Relaxed point defects in Cd2SnSiAs4 (I-4)

Each is one defect in a periodic cell, named by the atoms that it adds and removes. Nearby atoms may have rearranged, and its site needn't be the most stable one. Unless it was free, the lattice is the bulk crystal's, which may come from another functional.

Ge in place of one Cd atom (As24Cd11GeSi6Sn6, charge +1, atomic moments summing to 0.6 μB), relaxed in HSE06:
48
Lattice="3.0002 -9.0007 -5.7235 3.0002 9.0007 -5.7235 9.0007 -3.0002 5.7235" pbc="T T T"
Cd 6.047 -3.006 -8.583
Si 8.961 -0.05 -8.591
Cd 5.949 2.982 -8.602
As 4.375 -4.623 -7.27
As 7.605 -1.381 -7.211
As 4.379 1.361 -7.23
Sn 5.971 -6.015 -5.773
Cd 8.984 -3.043 -5.697
Sn 5.978 -0.014 -5.708
Sn 11.945 0.028 -5.709
Cd 2.991 2.986 -5.699
Cd 8.978 2.985 -5.702
Sn 6.022 5.962 -5.701
As 4.562 -7.68 -4.261
As 7.312 -4.422 -4.196
As 13.406 -4.369 -4.226
As 4.611 -1.627 -4.177
As 10.627 -1.625 -4.193
As 7.352 1.592 -4.182
As 4.646 4.361 -4.189
Cd 8.989 -5.999 -2.866
Si 5.973 -3.024 -2.862
Si 12.015 -2.98 -2.872
Si 6.001 2.978 -2.855
Cd 2.997 0.014 -2.84
Cd 8.983 -0.023 -2.841
Si 11.964 3.003 -2.85
Cd 9.011 5.993 -2.832
As 7.339 -7.63 -1.559
As 10.635 -4.376 -1.557
As 10.628 -10.36 -1.463
As 4.593 -4.405 -1.544
As 7.362 -1.664 -1.519
As 1.368 -1.626 -1.459
As 4.625 1.62 -1.508
As 10.618 1.613 -1.519
As 7.376 4.358 -1.52
Cd 11.993 -6.002 -0.003
Sn 9.004 -3.022 -0.029
Cd 6.014 -0.012 0.02
Sn 9 2.983 -0.028
Ge 11.976 5.978 -0.027
As 10.342 -7.366 1.529
As 7.633 -4.61 1.526
As 4.365 -1.398 1.544
As 10.35 -1.413 1.526
As 7.648 1.383 1.549
Si 9.016 -0.014 2.855

Ge in place of one Cd atom (As24Cd11GeSi6Sn6), relaxed in HSE06:
48
Lattice="3.0002 -9.0007 -5.7235 3.0002 9.0007 -5.7235 9.0007 -3.0002 5.7235" pbc="T T T"
Cd 6.053 -2.998 -8.587
Si 8.95 -0.027 -8.617
Cd 5.967 2.943 -8.634
As 4.383 -4.612 -7.281
As 7.618 -1.369 -7.221
As 4.37 1.362 -7.221
Sn 5.942 -6.031 -5.762
Cd 8.997 -3.03 -5.701
Sn 5.981 -0.018 -5.712
Cd 2.979 2.978 -5.676
Cd 8.999 2.989 -5.643
As 4.538 -7.728 -4.311
As 7.32 -4.418 -4.225
As 13.364 -4.381 -4.165
As 4.62 -1.631 -4.177
As 10.639 -1.612 -4.199
As 7.349 1.58 -4.162
As 4.662 4.361 -4.195
Cd 8.989 -5.991 -2.868
Si 5.988 -3.04 -2.868
Si 11.994 -2.993 -2.852
Cd 2.98 -0.005 -2.829
Cd 9.009 -0.023 -2.826
Si 6 2.982 -2.846
Si 12.029 2.981 -2.831
As 7.292 -7.591 -1.573
As 4.649 -4.47 -1.559
As 10.613 -10.25 -1.457
As 10.606 -4.36 -1.522
As 1.461 -1.716 -1.458
As 7.36 -1.667 -1.517
As 4.61 1.626 -1.51
As 10.631 1.628 -1.5
As 7.387 4.38 -1.539
Ge 11.924 5.91 -0.119
Sn 8.916 -8.93 -0.031
Cd 11.994 -6.006 -0.006
Sn 3.082 -3.093 -0.009
Sn 8.975 -3.023 0.01
Cd 5.99 -0.019 0.013
Sn 9.001 3.019 -0.022
As 10.342 -7.395 1.511
As 4.357 -1.411 1.538
As 7.629 1.41 1.501
As 7.648 -4.614 1.596
As 10.32 -1.4 1.556
Si 8.971 0.041 2.842
Cd 6.042 -2.937 2.93

Ge in place of one Cd atom (As24Cd11GeSi6Sn6, charge -2), relaxed in HSE06:
48
Lattice="3.0002 -9.0007 -5.7235 3.0002 9.0007 -5.7235 9.0007 -3.0002 5.7235" pbc="T T T"
Cd 5.97 -2.845 -8.705
As 4.408 -4.634 -7.313
As 4.397 1.327 -7.289
As 7.615 -1.348 -7.221
Cd 3.068 3.047 -5.819
Sn 5.964 -6.019 -5.698
Cd 2.996 -3.099 -5.672
Cd 8.962 -3.004 -5.666
Sn 5.956 -0.027 -5.692
Sn 12.266 -0.265 -5.374
As 13.396 -4.105 -4.406
As 4.719 -7.862 -4.304
As 7.307 1.652 -4.198
As 4.622 4.446 -4.219
As 7.381 -4.466 -4.122
As 4.625 -1.656 -4.125
As 10.472 -1.612 -4.016
Cd 3.177 -6.19 -2.931
Si 11.931 -3.023 -2.86
Si 5.94 3.022 -2.864
Si 6.132 -8.985 -2.755
Si 6.003 -3.062 -2.817
Cd 8.874 0.069 -2.753
Cd 8.984 -6.172 -2.73
Cd 2.93 -0.092 -2.699
As 10.175 -9.979 -2.181
As 10.631 1.703 -1.566
As 7.351 4.41 -1.561
As 4.578 -4.383 -1.496
As 10.637 -4.443 -1.498
As 4.613 1.636 -1.486
As 7.332 -1.66 -1.439
As 7.53 -7.826 -1.263
As 1.126 -1.422 -1.247
Cd 6.002 -6.076 -0.077
Sn 2.93 -2.885 -0.057
Sn 9.041 3.107 -0.068
Ge 11.346 -11.037 0.009
Sn 9.052 -3.003 -0.008
Cd 5.983 0.02 0.133
As 7.756 -4.745 1.431
As 10.524 -1.415 1.455
As 7.762 1.459 1.481
As 4.376 -1.458 1.598
As 10.465 -7.4 1.735
Cd 6.086 -3.227 2.709
Si 9.1 -0.044 2.711
Si 9.119 -5.921 2.939

Ge in place of one Cd atom (As24Cd11GeSi6Sn6, charge -4), relaxed in HSE06:
48
Lattice="3.0002 -9.0007 -5.7235 3.0002 9.0007 -5.7235 9.0007 -3.0002 5.7235" pbc="T T T"
Cd 5.964 -2.947 -8.684
As 4.271 -4.664 -7.269
As 7.592 -1.334 -7.278
As 4.437 1.347 -7.259
Cd 9.101 -2.876 -5.756
Cd 9.166 2.601 -5.838
Cd 3.044 3.032 -5.767
Sn 5.959 -5.997 -5.735
Sn 5.95 -0.067 -5.653
Cd 2.886 -3.148 -5.502
As 4.604 -7.731 -4.296
As 7.452 -4.379 -4.27
As 13.339 -4.201 -4.324
As 10.72 -1.517 -4.161
As 7.321 1.613 -4.179
As 4.662 4.436 -4.247
As 4.608 -1.682 -4.048
Si 6.087 -9.011 -2.937
Si 5.923 3.015 -2.88
Cd 8.897 -6.098 -2.761
Si 6.104 -3.088 -2.826
Si 11.944 -2.996 -2.827
Cd 9.072 0.075 -2.828
Cd 3.363 -6.014 -2.702
Cd 2.837 -0.083 -2.617
As 7.369 4.398 -1.616
As 7.616 -7.996 -1.452
As 10.645 -4.46 -1.475
As 7.446 -1.614 -1.52
As 4.613 1.611 -1.493
As 10.643 1.788 -1.482
As 4.97 -4.42 -1.295
As 0.914 -1.059 -0.97
Sn 2.739 -3.044 -0.531
Ge 11.378 -11.245 -0.067
Sn 9.014 -3.045 -0.003
Sn 8.941 3.061 -0.011
Cd 5.939 -0.112 0.109
Sn 9.617 -8.944 0.353
As 4.093 -1.534 1.305
As 7.709 -4.809 1.404
As 10.457 -1.428 1.46
As 7.634 1.389 1.513
As 10.535 -7.122 2.279
Cd 5.857 -3.208 2.341
Si 8.967 -0.124 2.74
Si 9.034 -5.6 3.181
As 7.175 -1.264 3.604

Ge in place of one Cd atom (As24Cd11GeSi6Sn6, charge -3, atomic moments summing to 0.5 μB), relaxed in HSE06:
48
Lattice="3.0002 -9.0007 -5.7235 3.0002 9.0007 -5.7235 9.0007 -3.0002 5.7235" pbc="T T T"
Cd 5.941 -2.832 -8.682
As 4.411 -4.622 -7.311
As 4.4 1.318 -7.257
As 7.619 -1.37 -7.192
Cd 9.035 2.89 -5.787
Cd 3.07 3.045 -5.793
Sn 5.923 -6.04 -5.695
Cd 3.005 -3.098 -5.661
Sn 5.963 -0.041 -5.67
Cd 8.981 -3.011 -5.637
Sn 12.316 -0.298 -5.43
As 13.465 -4.06 -4.4
As 4.633 -7.85 -4.326
As 7.313 1.641 -4.175
As 4.613 4.446 -4.184
As 7.363 -4.485 -4.121
As 4.623 -1.661 -4.094
As 10.52 -1.616 -4.009
Cd 3.145 -6.174 -2.933
Si 6.076 -8.973 -2.776
Si 6.006 -3.078 -2.798
Si 11.96 -3.05 -2.85
Si 5.946 3.022 -2.845
Cd 9.002 -6.188 -2.748
Cd 2.914 -0.096 -2.669
Cd 8.901 0.049 -2.747
As 10.11 -9.85 -2.338
As 7.355 4.424 -1.561
As 10.641 -4.452 -1.489
As 4.595 -4.413 -1.476
As 4.61 1.634 -1.469
As 10.631 1.704 -1.544
As 7.339 -1.667 -1.427
As 7.528 -7.854 -1.296
As 1.108 -1.442 -1.225
Ge 11.356 -11.043 -0.204
Sn 2.923 -2.918 -0.058
Sn 9.088 3.177 -0.053
Sn 9.047 -3.023 0.01
Cd 5.982 0.011 0.15
As 7.792 1.493 1.426
As 7.741 -4.745 1.472
As 10.517 -1.423 1.469
As 4.336 -1.455 1.589
As 10.453 -7.398 1.721
Cd 6.095 -3.18 2.735
Si 9.102 -0.005 2.686
Si 9.116 -5.937 2.952

Ge in place of one Cd atom (As24Cd11GeSi6Sn6, charge -1, atomic moments summing to 0.5 μB), relaxed in HSE06:
48
Lattice="3.0002 -9.0007 -5.7235 3.0002 9.0007 -5.7235 9.0007 -3.0002 5.7235" pbc="T T T"
Cd 6.028 -2.962 -8.67
As 4.389 -4.596 -7.294
As 4.396 1.337 -7.3
As 7.608 -1.368 -7.249
Sn 6.015 -5.968 -5.765
Cd 3.043 3.012 -5.788
Cd 2.987 -3.031 -5.679
Cd 8.995 -3.003 -5.73
Sn 5.965 -0.02 -5.723
Sn 12.099 -0.048 -5.631
Ge 14.241 -2.026 -5.001
As 4.717 -7.77 -4.352
As 13.377 -4.314 -4.307
As 7.382 -4.388 -4.182
As 10.595 -1.631 -4.173
As 7.36 1.617 -4.234
As 4.667 4.397 -4.247
As 4.617 -1.612 -4.147
Cd 3.157 -6.078 -2.884
Si 6.008 -3.012 -2.862
Si 11.964 -3.042 -2.873
Cd 8.964 -0.005 -2.864
Si 5.988 2.98 -2.902
Cd 9.018 5.901 -2.921
Si 6.049 -9.033 -2.844
Cd 8.988 -6.047 -2.826
Cd 2.874 -0.094 -2.722
As 10.63 -10.389 -1.66
As 4.602 1.626 -1.561
As 10.641 1.638 -1.59
As 7.42 -7.705 -1.471
As 10.611 -4.393 -1.504
As 4.626 -4.348 -1.508
As 7.355 -1.627 -1.498
As 7.364 4.344 -1.547
As 1.129 -1.458 -1.246
Sn 2.941 -2.919 -0.078
Sn 9.016 2.975 -0.066
Cd 6.033 -6.008 -0.024
Sn 9.003 -2.989 -0.01
Cd 5.966 0.027 0.038
As 7.704 -4.66 1.51
As 4.375 -1.436 1.544
As 10.44 -1.401 1.481
As 7.675 1.38 1.534
As 10.42 -7.388 1.654
Si 9.07 -0.029 2.804
Si 9.098 -5.933 2.929

W in place of one Sn atom (As24Cd12Si6Sn5W, atomic moments summing to 1.6 μB), loosely relaxed in r2SCAN+rVV10:
48
Lattice="3.0002 -9.0007 -5.7235 3.0002 9.0007 -5.7235 9.0007 -3.0002 5.7235" pbc="T T T"
Cd 5.99 -2.947 -8.525
Cd 5.991 2.946 -8.496
As 4.367 -4.619 -7.231
As 7.569 -1.252 -7.152
As 4.413 1.243 -7.145
Sn 5.982 -6.008 -5.728
Cd 2.989 -2.977 -5.679
Cd 8.956 -3.002 -5.725
W 5.989 -0.012 -5.735
Cd 9.019 2.948 -5.696
Cd 3.017 3.023 -5.742
As 4.775 -1.584 -4.294
As 7.21 1.574 -4.315
As 4.624 -7.616 -4.179
As 7.364 -4.407 -4.186
As 13.366 -4.381 -4.213
As 10.628 -1.615 -4.214
As 4.601 4.425 -4.175
Si 6.004 -9.003 -2.865
Cd 9.019 -6.014 -2.873
Si 11.989 -3.007 -2.871
Cd 3.052 -0.028 -2.921
Cd 8.945 0.018 -2.944
Si 5.967 3.011 -2.869
Si 6.008 -3.025 -2.847
As 1.408 -1.636 -1.553
As 10.594 1.613 -1.572
As 10.644 -10.381 -1.539
As 7.404 -7.641 -1.525
As 4.629 -4.382 -1.493
As 10.615 -4.379 -1.526
As 7.39 -1.631 -1.534
As 4.608 1.631 -1.529
As 7.36 4.382 -1.538
Sn 9.03 -9.015 -0.011
Sn 3.002 -2.999 0.002
Sn 9.004 -2.996 -0.009
Cd 0.028 -0.012 -0.006
Cd 6 -0.003 -0.009
Sn 8.995 3.001 -0.024
As 7.644 -4.631 1.524
As 4.369 -1.382 1.532
As 10.388 -1.383 1.518
As 7.646 1.373 1.514
As 10.401 -7.421 1.565
Si 9.012 -6.02 2.851
Cd 6.008 -3.003 2.861
Si 9.02 -0.002 2.851

W in place of one Sn atom (As24Cd12Si6Sn5W, charge -2), loosely relaxed in r2SCAN+rVV10:
48
Lattice="3.0002 -9.0007 -5.7235 3.0002 9.0007 -5.7235 9.0007 -3.0002 5.7235" pbc="T T T"
Cd 6.026 -0.014 -11.418
Si 8.99 -0.052 -8.594
Cd 6.048 -2.93 -8.546
Cd 5.951 2.902 -8.475
As 4.381 -4.597 -7.245
As 7.54 -1.241 -7.141
As 4.477 1.19 -7.089
Cd 3.07 2.966 -5.759
Sn 5.99 -5.992 -5.718
Cd 8.916 -2.949 -5.732
W 6.021 -0.02 -5.697
Sn 12.001 -0.035 -5.725
Cd 9.022 2.931 -5.688
Sn 6.006 5.972 -5.716
Cd 3.031 -2.977 -5.641
As 4.781 -1.555 -4.28
As 7.25 1.543 -4.319
As 4.638 -7.608 -4.168
As 7.36 -4.38 -4.162
As 13.355 -4.384 -4.191
As 10.61 -1.631 -4.184
As 4.622 4.388 -4.169
Cd 9.024 -5.997 -2.87
Cd 3.087 -0.032 -2.891
Cd 8.943 0.027 -2.938
Si 6.034 3.003 -2.863
Si 12.023 2.952 -2.857
Cd 9.003 5.979 -2.855
Si 5.972 -3.017 -2.826
Si 12.011 -2.979 -2.845
As 10.646 -10.384 -1.532
As 7.401 -7.657 -1.547
As 4.619 -4.423 -1.488
As 10.641 -4.385 -1.505
As 7.411 -1.654 -1.517
As 1.404 -1.642 -1.531
As 10.628 1.572 -1.541
As 4.632 1.668 -1.52
As 7.339 4.418 -1.493
Sn 9.033 -2.999 0.016
Cd 6.022 0.007 -0.027
Sn 9.017 3.009 -0.045
As 7.66 -4.648 1.536
As 4.393 -1.392 1.507
As 7.657 1.382 1.519
As 10.402 -7.435 1.558
As 10.406 -1.375 1.55
Si 9.027 0.009 2.863

W in place of one Sn atom (As24Cd12Si6Sn5W, charge -4), loosely relaxed in r2SCAN+rVV10:
48
Lattice="3.0002 -9.0007 -5.7235 3.0002 9.0007 -5.7235 9.0007 -3.0002 5.7235" pbc="T T T"
Cd 5.99 0.003 -11.389
Cd 6.072 -2.856 -8.56
Si 8.933 -0.13 -8.586
Cd 5.897 2.88 -8.548
As 4.384 -4.567 -7.326
As 7.451 -1.209 -7.023
As 4.615 1.176 -6.998
Cd 3.151 2.981 -5.773
Sn 5.94 -5.975 -5.74
Cd 3.037 -2.963 -5.693
Cd 8.894 -2.92 -5.694
Cd 9.07 2.891 -5.742
W 6.062 0.016 -5.511
As 4.638 -7.603 -4.171
As 7.34 -4.4 -4.172
As 4.739 -1.575 -4.242
As 10.628 -1.616 -4.195
As 7.32 1.639 -4.235
As 4.642 4.441 -4.156
As 13.322 -4.354 -4.146
Cd 8.926 -0.025 -2.982
Cd 9.022 -5.992 -2.861
Cd 3.023 -0.05 -2.891
Si 12.025 2.91 -2.871
Cd 8.99 5.918 -2.87
Si 5.945 -3.052 -2.828
Si 12.042 -2.897 -2.784
Si 6.03 3.054 -2.829
As 10.648 -10.406 -1.584
As 7.394 -7.709 -1.612
As 10.658 1.508 -1.578
As 4.607 -4.482 -1.511
As 10.632 -4.351 -1.513
As 1.371 -1.664 -1.503
As 7.396 -1.676 -1.525
As 4.595 1.678 -1.539
As 7.323 4.427 -1.42
Sn 9.004 -9.039 -0.038
Sn 3.046 -3.033 -0.012
Sn 9.019 -3.007 0.025
Cd 6.016 0.027 -0.045
Sn 9.08 2.998 -0.049
As 10.409 -7.413 1.504
As 7.658 -4.687 1.533
As 4.432 -1.407 1.506
As 10.425 -1.353 1.498
As 7.655 1.393 1.503
Si 9.024 0.004 2.825

W in place of one Sn atom (As24Cd12Si6Sn5W, charge -3, atomic moments summing to 0.6 μB), loosely relaxed in r2SCAN+rVV10:
48
Lattice="3.0002 -9.0007 -5.7235 3.0002 9.0007 -5.7235 9.0007 -3.0002 5.7235" pbc="T T T"
Cd 6.001 -0.005 -11.404
Cd 6.047 -2.915 -8.572
Si 8.959 -0.081 -8.598
Cd 5.928 2.899 -8.502
As 4.377 -4.583 -7.277
As 7.476 -1.221 -7.12
As 4.527 1.175 -7.066
Cd 3.107 2.967 -5.775
Sn 5.969 -5.985 -5.732
Cd 3.022 -2.968 -5.668
Cd 8.892 -2.921 -5.749
Sn 11.996 -0.027 -5.746
Cd 9.045 2.919 -5.703
Sn 6.022 5.971 -5.726
W 6.026 -0.006 -5.623
As 4.748 -1.563 -4.267
As 7.285 1.573 -4.292
As 4.63 -7.599 -4.174
As 7.349 -4.376 -4.181
As 13.334 -4.38 -4.182
As 10.611 -1.629 -4.21
As 4.635 4.401 -4.171
Cd 8.951 0.003 -2.966
Cd 9.006 -5.986 -2.869
Cd 3.05 -0.036 -2.895
Si 12.023 2.938 -2.861
Si 6.037 3.015 -2.858
Cd 8.993 5.954 -2.858
Si 5.956 -3.027 -2.834
Si 12.012 -2.95 -2.834
As 10.642 -10.39 -1.555
As 7.387 -7.673 -1.579
As 10.64 1.545 -1.558
As 4.618 -4.445 -1.496
As 10.627 -4.372 -1.512
As 7.405 -1.66 -1.528
As 1.387 -1.647 -1.516
As 4.615 1.67 -1.533
As 7.326 4.417 -1.465
Sn 9.034 2.996 -0.051
Sn 9.024 -3 0.018
Cd 6.022 0.014 -0.037
As 10.401 -7.422 1.536
As 7.658 -4.659 1.539
As 4.407 -1.396 1.505
As 10.409 -1.358 1.523
As 7.648 1.389 1.519
Si 9.021 0.008 2.848

W in place of one Sn atom (As24Cd12Si6Sn5W, charge -1, atomic moments summing to 0.8 μB), loosely relaxed in r2SCAN+rVV10:
48
Lattice="3.0002 -9.0007 -5.7235 3.0002 9.0007 -5.7235 9.0007 -3.0002 5.7235" pbc="T T T"
Cd 6.016 -2.924 -8.513
Cd 5.967 2.922 -8.465
As 4.369 -4.607 -7.234
As 7.575 -1.241 -7.149
As 4.421 1.228 -7.1
Sn 5.978 -5.998 -5.719
Cd 2.993 -2.97 -5.667
Cd 8.933 -2.988 -5.734
W 6 -0.018 -5.737
Cd 9.013 2.935 -5.693
Cd 3.037 3.021 -5.733
Sn 6.007 5.99 -5.718
As 4.772 -1.571 -4.31
As 7.216 1.559 -4.339
As 4.628 -7.607 -4.17
As 7.356 -4.394 -4.178
As 13.357 -4.377 -4.198
As 10.617 -1.62 -4.218
As 4.61 4.427 -4.16
Cd 8.94 0.036 -2.96
Si 6.01 -9.023 -2.873
Cd 9.018 -6.002 -2.877
Si 11.994 -2.98 -2.86
Cd 3.082 -0.037 -2.911
Si 5.999 3.007 -2.869
Si 12.017 2.977 -2.864
Si 5.98 -3.014 -2.847
As 10.601 1.607 -1.561
As 10.645 -10.379 -1.536
As 7.408 -7.641 -1.538
As 4.626 -4.399 -1.487
As 10.621 -4.376 -1.526
As 1.408 -1.632 -1.54
As 7.408 -1.642 -1.543
As 4.613 1.658 -1.521
As 7.359 4.397 -1.52
Sn 9.018 -9.016 -0.009
Sn 9.016 -2.994 -0.003
Cd 0.025 -0.01 0.014
Cd 6.02 0.001 -0.039
Sn 9.002 3.01 -0.023
As 7.649 -4.637 1.524
As 4.392 -1.376 1.504
As 10.398 -1.384 1.535
As 7.649 1.377 1.514
As 10.401 -7.427 1.568
Cd 6.007 -3.005 2.858
Si 9.024 0.002 2.855

W in place of one Sn atom (As24Cd12Si6Sn5W, charge +1, atomic moments summing to 0.9 μB), loosely relaxed in r2SCAN+rVV10:
48
Lattice="3.0002 -9.0007 -5.7235 3.0002 9.0007 -5.7235 9.0007 -3.0002 5.7235" pbc="T T T"
Cd 5.971 -2.956 -8.519
Cd 6.012 2.947 -8.482
As 4.368 -4.629 -7.225
As 7.56 -1.214 -7.144
As 4.41 1.206 -7.139
Sn 5.975 -6.031 -5.734
Cd 8.952 -3.031 -5.723
W 5.979 -0.021 -5.739
Cd 9.045 2.926 -5.693
Cd 3.016 3.052 -5.744
As 4.818 -1.589 -4.309
As 7.167 1.56 -4.336
As 4.618 -7.627 -4.175
As 7.366 -4.435 -4.202
As 13.374 -4.386 -4.22
As 10.644 -1.621 -4.25
As 4.598 4.446 -4.18
Cd 8.964 -0.009 -2.958
Si 6.028 -8.984 -2.867
Cd 9.03 -6.033 -2.889
Si 11.977 -3.031 -2.884
Cd 3.044 -0.022 -2.938
Si 5.937 3.017 -2.866
Si 6.032 -3.059 -2.844
As 1.427 -1.641 -1.566
As 7.389 -1.628 -1.552
As 10.59 1.619 -1.597
As 10.667 -10.395 -1.547
As 7.428 -7.643 -1.519
As 4.646 -4.392 -1.474
As 10.596 -4.383 -1.536
As 4.608 1.61 -1.53
As 7.364 4.369 -1.548
Sn 9.067 -9.019 -0.023
Cd 11.968 -5.974 0.024
Sn 3.017 -2.991 0
Sn 8.991 -2.998 -0.018
Cd 0.044 -0.027 -0.019
Cd 6.003 -0.015 -0.006
Sn 8.993 2.988 -0.022
As 7.638 -4.629 1.532
As 4.375 -1.381 1.54
As 10.396 -1.388 1.49
As 7.654 1.357 1.508
As 10.42 -7.428 1.576
Si 9.022 -6.016 2.843
Si 9.033 -0.014 2.843
Cd 6.009 -3 2.87

W in place of one Sn atom (As48Cd24Si12Sn11W, charge +2), relaxed in r2SCAN+rVV10:
96
Lattice="-9.0007 -9.0007 -5.7235 9.0007 -9.0007 -5.7235 6.0004 -6.0004 11.447" pbc="T T T"
As 1.601 -16.609 -9.917
Cd 0.005 -15.028 -8.496
As -4.396 -13.373 -7.255
As 1.641 -13.385 -7.194
As 1.559 -19.165 -7.089
Cd 3.045 -15.042 -5.698
Cd -2.974 -14.942 -5.722
Sn 0.025 -11.97 -5.714
Sn 5.994 -12.015 -5.717
Cd -3.006 -8.996 -5.714
As 1.175 -16.446 -4.331
As 4.619 -19.627 -4.246
As -1.355 -13.582 -4.19
As 4.627 -13.623 -4.165
As -4.664 -10.375 -4.191
As 7.382 -10.388 -4.184
As 1.375 -10.343 -4.184
As -1.375 -7.604 -4.209
As 4.651 -7.602 -4.196
Cd 2.968 -18.014 -2.926
Cd 2.972 -12.005 -2.868
Si -0.005 -8.967 -2.852
Si 5.971 -9.033 -2.878
Si -5.984 -8.945 -2.881
Cd -2.987 -5.97 -2.877
Cd 2.983 -6.006 -2.864
Si -0.043 -14.981 -2.841
Si 5.997 -15.013 -2.841
Cd -3.016 -11.966 -2.845
Cd 8.971 -11.977 -2.764
As 4.582 -16.402 -1.558
As 4.615 -22.368 -1.537
As -1.394 -16.384 -1.532
As 1.385 -13.658 -1.531
As 7.352 -13.65 -1.464
As -1.363 -10.365 -1.532
As 4.585 -10.35 -1.523
As -4.595 -7.632 -1.525
As 1.359 -7.597 -1.507
As -1.373 -4.361 -1.513
As 7.428 -7.815 -1.374
Sn 3.025 -20.99 -0.002
Cd -0.006 -17.984 0.023
Cd 5.96 -18.034 0.007
Sn 3.013 -15.014 -0.005
Sn 8.992 -15.046 0.009
Cd -0.001 -12.009 -0.001
Cd 5.95 -11.961 0.006
Cd 11.955 -12.044 -0.001
Sn -2.975 -9.007 -0.002
Sn 2.963 -8.983 0.004
W 8.988 -8.996 0.001
Cd -0.002 -5.968 0.046
Sn 2.977 -3.001 0.008
As 7.818 -10.565 1.384
As 7.619 -16.66 1.525
As 1.645 -16.615 1.535
As -1.637 -13.39 1.516
As 4.375 -13.387 1.536
As 10.358 -13.421 1.535
As 1.626 -10.628 1.525
As -1.632 -7.378 1.541
As 4.356 -7.349 1.484
As 4.376 -19.422 1.591
As 1.604 -4.561 1.588
Si -3.018 -12.005 2.837
Cd 6.018 -8.979 2.78
Si 2.998 -18 2.88
Si 9.003 -18.023 2.871
Cd 0.009 -14.988 2.864
Cd 6.011 -15.018 2.854
Cd 12.024 -15.031 2.876
Si 3.002 -12 2.861
Si 9.048 -12.027 2.887
Cd 0 -9.01 2.869
Si 2.994 -5.986 2.859
As 4.43 -10.621 4.134
As 4.381 -16.627 4.21
As 10.377 -16.635 4.202
As 1.62 -13.354 4.213
As 7.616 -13.356 4.187
As -1.651 -10.631 4.179
As 10.38 -10.614 4.208
As 1.632 -7.373 4.191
As 4.378 -4.62 4.182
Cd 9.006 -14.994 5.721
Sn -0.027 -11.985 5.713
Sn 6.003 -11.983 5.718
Cd 3.024 -9.023 5.692
Sn 5.983 -6.001 5.723
As 1.363 -10.385 7.232
As 4.628 -7.635 7.236
As 7.365 -10.379 7.253
Si 6 -8.993 8.587
As 7.388 -7.627 9.911
Cd 5.997 -6.006 11.432

W in place of one Sn atom (As24Cd12Si6Sn5W, charge +2), loosely relaxed in HSE06:
48
Lattice="3.0002 -9.0007 -5.7235 3.0002 9.0007 -5.7235 9.0007 -3.0002 5.7235" pbc="T T T"
Cd 5.944 -2.952 -8.51
Cd 6.014 2.949 -8.49
As 4.375 -4.644 -7.217
As 7.543 -1.168 -7.071
As 4.373 1.193 -7.117
Sn 5.981 -6.047 -5.742
Cd 8.965 -3.037 -5.703
W 5.955 0.02 -5.736
Cd 9.06 2.955 -5.701
As 4.892 -1.61 -4.375
As 7.155 1.573 -4.352
As 4.611 -7.63 -4.18
As 7.349 -4.438 -4.201
As 13.371 -4.378 -4.228
As 10.642 -1.599 -4.242
As 4.604 4.464 -4.17
Cd 3.043 -0.006 -2.961
Si 6.023 -8.953 -2.866
Cd 9.047 -6.024 -2.878
Si 11.954 -3.042 -2.902
Cd 8.957 -0.017 -2.928
Si 5.927 3.037 -2.859
Si 6.053 -3.076 -2.807
Cd 9.009 6.004 -2.839
As 1.439 -1.637 -1.589
As 10.583 1.635 -1.596
As 10.655 -10.381 -1.542
As 7.421 -7.639 -1.509
As 4.623 -4.374 -1.468
As 10.596 -4.364 -1.514
As 7.372 -1.62 -1.526
As 4.619 1.595 -1.535
As 7.363 4.364 -1.544
Sn 9.068 -9.011 -0.019
Cd 11.961 -5.992 0.012
Sn 3.002 -2.968 0.003
Sn 8.984 -2.989 -0.009
Cd 0.044 -0.024 -0.043
Cd 5.99 -0.009 0.034
Cd 11.991 0.081 0.005
Sn 8.992 2.99 -0.021
As 7.645 -4.614 1.541
As 10.377 -1.378 1.49
As 7.661 1.368 1.516
As 10.408 -7.426 1.581
As 4.347 -1.386 1.571
Si 9.019 -6.01 2.841
Si 9.025 -0.009 2.852

W in place of one Sn atom (As24Cd12Si6Sn5W, charge +1, atomic moments summing to 0.9 μB), relaxed in HSE06:
48
Lattice="3.0002 -9.0007 -5.7235 3.0002 9.0007 -5.7235 9.0007 -3.0002 5.7235" pbc="T T T"
Cd 5.971 -2.96 -8.518
Cd 6.017 2.951 -8.485
As 4.368 -4.634 -7.227
As 7.556 -1.205 -7.139
As 4.421 1.19 -7.138
Sn 5.975 -6.027 -5.736
Cd 8.954 -3.03 -5.715
W 5.983 -0.026 -5.748
Cd 9.041 2.926 -5.696
Cd 3.024 3.05 -5.739
As 4.834 -1.579 -4.311
As 7.147 1.55 -4.343
As 4.626 -7.623 -4.177
As 7.355 -4.433 -4.201
As 13.369 -4.392 -4.221
As 10.654 -1.622 -4.243
As 4.615 4.449 -4.179
Cd 8.964 -0.012 -2.959
Si 6.021 -8.981 -2.861
Cd 9.027 -6.03 -2.885
Si 11.984 -3.034 -2.884
Cd 3.042 -0.016 -2.936
Si 5.94 3.01 -2.868
Si 6.029 -3.051 -2.845
As 1.424 -1.645 -1.57
As 7.389 -1.631 -1.551
As 10.59 1.619 -1.592
As 10.661 -10.388 -1.545
As 7.427 -7.651 -1.516
As 4.645 -4.386 -1.475
As 10.6 -4.376 -1.534
As 4.606 1.616 -1.526
As 7.359 4.364 -1.548
Sn 9.063 -9.021 -0.019
Cd 11.973 -5.972 0.022
Sn 3.015 -2.988 -0.008
Sn 8.993 -2.998 -0.024
Cd 0.042 -0.027 -0.018
Cd 6.001 -0.016 0
Sn 8.993 2.989 -0.027
As 7.648 -4.628 1.528
As 4.36 -1.383 1.543
As 10.389 -1.39 1.486
As 7.661 1.362 1.509
As 10.413 -7.428 1.572
Si 9.02 -6.019 2.843
Si 9.031 -0.015 2.842
Cd 6.009 -3.001 2.868
